Relaxed structures: SrAc2S2H4

One point defect at a time was put into SrAc2S2H4: Sr-on-Ac antisite; S interstitial. The perfect cell has 45 atoms. Its lattice was held, and the atoms relaxed.

SrAc2S2H4 (I4/mmm), relaxed in r2SCAN:
{"group": "I4/mmm", "cell": {"a": 4.202, "c": 19.554}, "sites": [["Ac", "4e", 0, 0, 0.3465], ["H", "8g", 0, 0.5, 0.0714], ["S", "4e", 0, 0, 0.1904], ["Sr", "2a", 0, 0, 0]]}

SrAc2S2H4 (I4/mmm), relaxed in PBEsol:
{"group": "I4/mmm", "cell": {"a": 4.157, "c": 19.132}, "sites": [["Ac", "4e", 0, 0, 0.3463], ["H", "8g", 0, 0.5, 0.072], ["S", "4e", 0, 0, 0.1893], ["Sr", "2a", 0, 0, 0]]}

A neutral Sr-on-Ac antisite in SrAc2S2H4 (I4/mmm), 45-atom cell, relaxed in r2SCAN:
{"group": "I4", "cell": {"a": 9.397, "c": 19.554}, "sites": [["Ac", "2a", 0, 0, 0.2538], ["Ac", "8c", 0.0998, 0.2994, 0.7537], ["Ac", "8c", 0.1026, 0.3009, 0.4465], ["H", "4b", 0, 0.5, 0.0281], ["H", "4b", 0, 0.5, 0.1718], ["H", "8c", 0.0963, 0.7991, 0.5284], ["H", "8c", 0.0997, 0.8012, 0.1725], ["H", "8c", 0.1009, 0.7987, 0.6714], ["H", "8c", 0.1052, 0.7909, 0.0306], ["S", "2a", 0, 0, 0.4095], ["S", "2a", 0, 0, 0.7875], ["S", "8c", 0.1001, 0.3003, 0.2897], ["S", "8c", 0.1002, 0.3019, 0.9096], ["Sr", "2a", 0, 0, 0.6005], ["Sr", "2a", 0, 0, 0.945], ["Sr", "8c", 0.0993, 0.299, 0.0985]]}

A neutral Sr-on-Ac antisite in SrAc2S2H4 (I4/mmm), 45-atom cell, relaxed in PBEsol:
{"group": "I4", "cell": {"a": 9.295, "c": 19.132}, "sites": [["Ac", "2a", 0, 0, 0.2541], ["Ac", "8c", 0.0998, 0.2993, 0.7541], ["Ac", "8c", 0.1022, 0.3008, 0.4461], ["H", "4b", 0, 0.5, 0.0276], ["H", "4b", 0, 0.5, 0.1725], ["H", "8c", 0.0971, 0.7996, 0.5278], ["H", "8c", 0.0998, 0.801, 0.173], ["H", "8c", 0.1007, 0.7985, 0.672], ["H", "8c", 0.1046, 0.7918, 0.0298], ["S", "2a", 0, 0, 0.4107], ["S", "2a", 0, 0, 0.7866], ["S", "8c", 0.1, 0.3002, 0.2885], ["S", "8c", 0.1002, 0.3016, 0.9108], ["Sr", "2a", 0, 0, 0.6006], ["Sr", "2a", 0, 0, 0.9455], ["Sr", "8c", 0.0994, 0.299, 0.0985]]}

A neutral S interstitial in SrAc2S2H4 (I4/mmm), 45-atom cell, relaxed in r2SCAN:
46
Lattice="-8.4045 4.2023 0 -4.2023 -8.4045 0 2.1011 -6.3034 9.7769" pbc="T T T"
H -6.68 -2.417 0.034
H -5.925 -2.309 0.058
H -8.805 -6.363 1.403
H -10.681 -4.305 1.445
H -2.053 -4.195 1.429
H -8.442 -2.16 1.363
H -4.234 -2.098 1.369
H -2.154 -0.177 1.418
H -6.369 -0.02 1.437
H -8.461 2.092 1.401
H -4.152 -6.441 1.586
Ac -6.345 -6.433 2.873
Ac -2.161 -6.374 2.929
Ac -10.608 -6.344 3.038
Ac -2.16 -2.143 2.994
Ac -6.366 -2.033 3.039
S -8.39 -4.259 3.61
S -4.352 -4.22 3.573
S -8.495 -0.042 3.72
S -4.264 -0.03 3.74
S -4.273 -8.478 3.788
S -2.218 -6.386 5.945
S -6.37 -6.367 5.973
S -6.339 -10.554 6.11
S -6.397 -2.049 6.092
S -2.246 -10.643 6.283
Ac -8.466 -4.261 6.736
Ac -4.356 -4.255 6.701
Ac -8.387 -8.445 6.816
Ac -4.256 -8.389 6.761
Ac -0.23 -4.347 6.754
H -0.115 -6.5 8.282
H -4.27 -6.337 8.328
H -8.321 -6.188 8.314
H -2.501 -4.309 8.251
H -6.397 -4.232 8.31
H -4.358 -2.312 8.273
H -6.29 -8.464 8.377
H -2.135 -8.405 8.367
H -9.227 -8.467 9.12
S -4.204 -12.044 9.628
Sr -6.686 -10.622 9.733
Sr 1.978 -6.221 9.727
Sr -1.841 -10.542 9.763
Sr -6.316 -6.321 9.769
Sr -2.111 -6.219 9.761

A neutral S interstitial in SrAc2S2H4 (I4/mmm), 45-atom cell, relaxed in PBEsol:
46
Lattice="-8.3138 4.1569 0 -4.1569 -8.3138 0 2.0785 -6.2354 9.5659" pbc="T T T"
Sr -3.919 -4.188 0.013
H -6.614 -2.363 0.009
H -5.826 -2.253 0.025
H -8.317 -2.135 1.331
H -4.203 -2.064 1.342
H -8.655 -6.289 1.404
H -10.575 -4.305 1.414
H -2.036 -4.12 1.411
H -2.141 -0.179 1.383
H -6.293 -0.006 1.404
H -8.38 2.077 1.381
H -4.16 -6.371 1.538
Ac -6.303 -6.365 2.813
Ac -2.147 -6.307 2.819
Ac -2.143 -2.115 2.94
Ac -10.5 -6.282 2.985
Ac -6.3 -2.02 2.959
S -8.312 -4.205 3.507
S -4.311 -4.186 3.458
S -8.414 -0.048 3.598
S -4.232 -8.381 3.684
S -4.227 -0.036 3.661
S -2.21 -6.321 5.813
S -6.314 -6.308 5.866
S -6.285 -10.434 6
S -6.331 -2.026 5.976
S -2.229 -10.541 6.16
Ac -4.318 -4.215 6.535
Ac -4.214 -8.31 6.622
Ac -0.24 -4.305 6.584
Ac -8.388 -4.216 6.571
Ac -8.307 -8.354 6.692
H -0.118 -6.429 8.088
H -4.223 -6.255 8.137
H -8.259 -6.145 8.119
H -6.345 -4.186 8.114
H -2.467 -4.246 8.063
H -4.328 -2.272 8.08
H -6.205 -8.365 8.193
H -2.111 -8.313 8.181
H -8.876 -8.387 9.164
S -4.156 -11.955 9.405
Sr -6.608 -10.49 9.517
Sr 1.955 -6.168 9.523
Sr -2.089 -6.144 9.542
Sr -6.269 -6.263 9.556
